Relaxed structures from a DFT study of these cases:
- solid C8H5F15Si (SMILES CC[Si](C(F)(F)C(F)(F)F)(C(F)(F)C(F)(F)F)C(F)(F)C(F)(F)F); molecular crystal, 4 formula units per primitive cell
- gaseous C8H5F15Si (SMILES CC[Si](C(F)(F)C(F)(F)F)(C(F)(F)C(F)(F)F)C(F)(F)C(F)(F)F); 4 formula units per primitive cell

They can include metastable forms, forms that only their symmetry keeps from distorting, and reference structures, such as a clean host or a free molecule. Many lattices were held, and may come from another functional.

The crystal (C8H5F15Si), relaxed in rev-vdW-DF2 with the lattice free:
{"group": "P2_12_12_1", "cell": {"a": 8.502, "b": 8.71, "c": 18.29}, "sites": [["C", "4a", 0.0432, 0.9836, 0.0706], ["C", "4a", 0.128, 0.3884, 0.7834], ["C", "4a", 0.1638, 0.9652, 0.1327], ["C", "4a", 0.2047, 0.574, 0.3112], ["C", "4a", 0.2063, 0.4096, 0.9774], ["C", "4a", 0.2199, 0.1561, 0.343], ["C", "4a", 0.2294, 0.4496, 0.0591], ["C", "4a", 0.246, 0.7333, 0.9071], ["F", "4a", 0.0353, 0.5151, 0.7883], ["F", "4a", 0.0466, 0.4196, 0.9638], ["F", "4a", 0.0628, 0.2752, 0.8239], ["F", "4a", 0.0629, 0.1545, 0.3294], ["F", "4a", 0.0847, 0.7335, 0.9176], ["F", "4a", 0.1176, 0.5677, 0.5784], ["F", "4a", 0.1207, 0.7104, 0.3102], ["F", "4a", 0.1324, 0.3427, 0.7126], ["F", "4a", 0.137, 0.4773, 0.2596], ["F", "4a", 0.1407, 0.358, 0.1024], ["F", "4a", 0.1866, 0.1975, 0.4685], ["F", "4a", 0.1872, 0.5977, 0.0711], ["F", "4a", 0.2047, 0.7983, 0.7815], ["F", "4a", 0.2333, 0.9882, 0.8593], ["F", "4a", 0.2488, 0.256, 0.9696], ["H", "4a", 0.0603, 0.8946, 0.0284], ["H", "4a", 0.0611, 0.0942, 0.0425], ["H", "4a", 0.1478, 0.8578, 0.1632], ["H", "4a", 0.157, 0.0612, 0.1715], ["H", "4a", 0.2168, 0.0358, 0.6094], ["Si", "4a", 0.1693, 0.476, 0.4057]]}

A free molecule (8 C, 15 F, 5 H and 1 Si atoms), relaxed in rev-vdW-DF2:
29
pbc="F F F"
H 2.447 -0.461 -1.943
H 3.367 -1.7 -1.067
H 3.123 -0.099 -0.341
H 1.587 -1.861 0.697
H 0.93 -2.229 -0.897
F -1.489 2.402 -2.993
F -2.651 0.763 -2.112
F -1.875 2.376 -0.828
F -2.912 -2.861 1.526
F -1.58 -1.545 2.672
F -0.732 -3.097 1.363
F 1.333 2.741 2.663
F 2.307 1.896 0.882
F 0.513 3.156 0.672
F 0.745 1.696 -1.757
F -0.177 -0.091 -2.723
F -1.953 -1.924 -0.834
F -2.765 -0.324 0.502
F -0.989 1.354 2.059
F 0.832 0.132 2.492
C 2.645 -0.88 -0.947
C -1.608 1.601 -1.911
C -1.741 -2.192 1.494
C 1.107 2.215 1.44
C 1.363 -1.415 -0.288
C -0.31 0.797 -1.665
C -1.702 -1.185 0.319
C 0.223 0.949 1.54
Si -0.038 -0.214 -0.016

A free molecule (8 C, 15 F, 5 H and 1 Si atoms), relaxed in rev-vdW-DF2:
29
pbc="F F F"
H 2.837 -0.356 -1.068
H 2.913 1.047 -2.152
H 1.756 -0.259 -2.473
H 0.643 1.815 -1.439
H 1.71 1.678 -0.044
F -0.477 -1.196 -2.912
F -1.373 -2.668 -1.539
F -2.656 -1.488 -2.872
F 2.129 -2.739 2.217
F 1.046 -1.054 3.114
F 2.605 -0.679 1.602
F -1.832 3.136 2.396
F -1.003 3.163 0.358
F -2.857 2.053 0.787
F -2.725 -0.696 -0.22
F -1.983 0.819 -1.692
F 1.142 -2.277 -0.21
F -0.503 -2.355 1.301
F -1.527 0.348 2.447
F 0.326 1.587 2.269
C 2.231 0.328 -1.677
C -1.545 -1.453 -2.105
C 1.597 -1.523 1.972
C -1.647 2.395 1.283
C 1.2 1.086 -0.823
C -1.653 -0.357 -1.02
C 0.543 -1.584 0.841
C -0.799 1.135 1.58
Si -0.099 0.095 0.078
